Relaxed structures: R-3m Sb(0001) on Fm-3m TiC(100)

3 cells of Sb(0001) on 5 of TiC(100), with [1-210] along [001]; the film is strained by −0.1% and −3.9% in the plane and +2.8% along its normal. The learned potential PET-MAD placed the film on the substrate, for up to three pairs of terminations. DFT then relaxed up to 6 Å on each side of the interface, with the rest of the substrate held and the rest of the film rigid, and the same atoms of each slab alone.

The interface (C30Sb24Ti30), relaxed in r2SCAN+rVV10:
84
Lattice="3.0589 3.0589 0 -9.1767 6.1178 0 0 0 40.32" pbc="T T F"
C -3.06 3.059 6.863
C -0.001 3.059 6.863
C 3.058 3.059 6.863
C -6.119 6.118 6.863
C -3.06 6.118 6.863
Ti -1.531 1.53 6.964
Ti 1.528 1.53 6.964
Ti -4.59 4.589 6.964
Ti -1.531 4.589 6.964
Ti -4.59 7.648 6.964
C -1.531 1.529 9.037
C 1.528 1.529 9.037
C -4.59 4.588 9.037
C -1.531 4.588 9.037
C -4.59 7.647 9.037
Ti -0.001 0.002 9.053
Ti -3.06 3.061 9.053
Ti -0.001 3.061 9.053
Ti -6.119 6.12 9.053
Ti -3.06 6.12 9.053
Ti -1.53 1.532 11.198
Ti 1.528 1.532 11.198
C -3.059 3.058 11.19
C 0 3.058 11.19
C 3.059 3.058 11.19
Ti -4.589 4.591 11.198
Ti -1.53 4.591 11.198
C -6.118 6.117 11.19
C -3.059 6.117 11.19
Ti -4.589 7.649 11.198
Ti -0.003 0.002 13.348
Ti -3.059 3.059 13.346
Ti 0.004 3.056 13.345
Ti -6.117 6.117 13.349
Ti -3.064 6.122 13.344
C -1.53 1.529 13.36
C 1.528 1.532 13.362
C -4.59 4.59 13.358
C -1.53 4.589 13.374
C -4.588 7.646 13.362
Ti -1.526 1.525 15.492
C -3.059 3.057 15.535
C -0.003 3.061 15.532
Ti -4.594 4.593 15.491
Ti -1.53 4.588 15.465
C -6.121 6.121 15.523
C -3.057 6.115 15.529
Ti -7.64 7.639 15.493
Ti -4.597 7.655 15.493
C -6.115 9.174 15.519
Ti -0.004 0.003 17.615
Ti 0.02 3.039 17.583
Ti -3.059 3.058 17.586
Ti -6.114 6.113 17.623
Ti -3.081 6.137 17.576
C -1.535 1.532 17.679
C 1.525 1.535 17.701
C -4.586 4.586 17.667
C -4.584 7.64 17.7
C -1.531 4.589 17.761
Sb -1.544 4.595 20.06
Sb -0.401 0.388 20.458
Sb -5.657 5.645 20.527
Sb 0.192 2.85 21.823
Sb -3.887 3.871 21.853
Sb -4.887 7.929 22.142
Sb -3.148 6.196 24.221
Sb -2.144 2.13 24.308
Sb -7.264 7.254 24.267
Sb -0.434 0.418 25.832
Sb -1.453 4.496 25.832
Sb -5.532 5.516 25.832
Sb 0.231 2.814 28.157
Sb -3.847 3.833 28.157
Sb -4.867 7.912 28.157
Sb -2.124 2.109 29.688
Sb -3.143 6.188 29.688
Sb -7.222 7.208 29.688
Sb -0.389 0.375 32.07
Sb -1.409 4.454 32.07
Sb -5.487 5.473 32.07
Sb 0.314 2.73 33.612
Sb -3.765 3.749 33.612
Sb -4.785 7.828 33.612

The strained slab of R-3m Sb(0001) alone (Sb24), relaxed in r2SCAN+rVV10:
24
Lattice="3.0589 3.0589 0 -9.1767 6.1178 0 0 0 26.88" pbc="T T F"
Sb -0.495 0.475 6.811
Sb -1.514 4.553 6.81
Sb -5.592 5.574 6.81
Sb 0.198 2.84 8.361
Sb -3.88 3.86 8.36
Sb -4.899 7.939 8.361
Sb -2.141 2.119 10.735
Sb -3.161 6.197 10.735
Sb -7.24 7.217 10.735
Sb -0.425 0.401 12.281
Sb -1.445 4.479 12.281
Sb -5.524 5.499 12.281
Sb 0.239 2.797 14.606
Sb -3.839 3.816 14.606
Sb -4.859 7.895 14.606
Sb -2.115 2.092 16.137
Sb -3.135 6.171 16.137
Sb -7.213 7.191 16.137
Sb -0.381 0.358 18.519
Sb -1.4 4.437 18.519
Sb -5.479 5.456 18.519
Sb 0.322 2.713 20.061
Sb -3.757 3.733 20.061
Sb -4.776 7.811 20.061
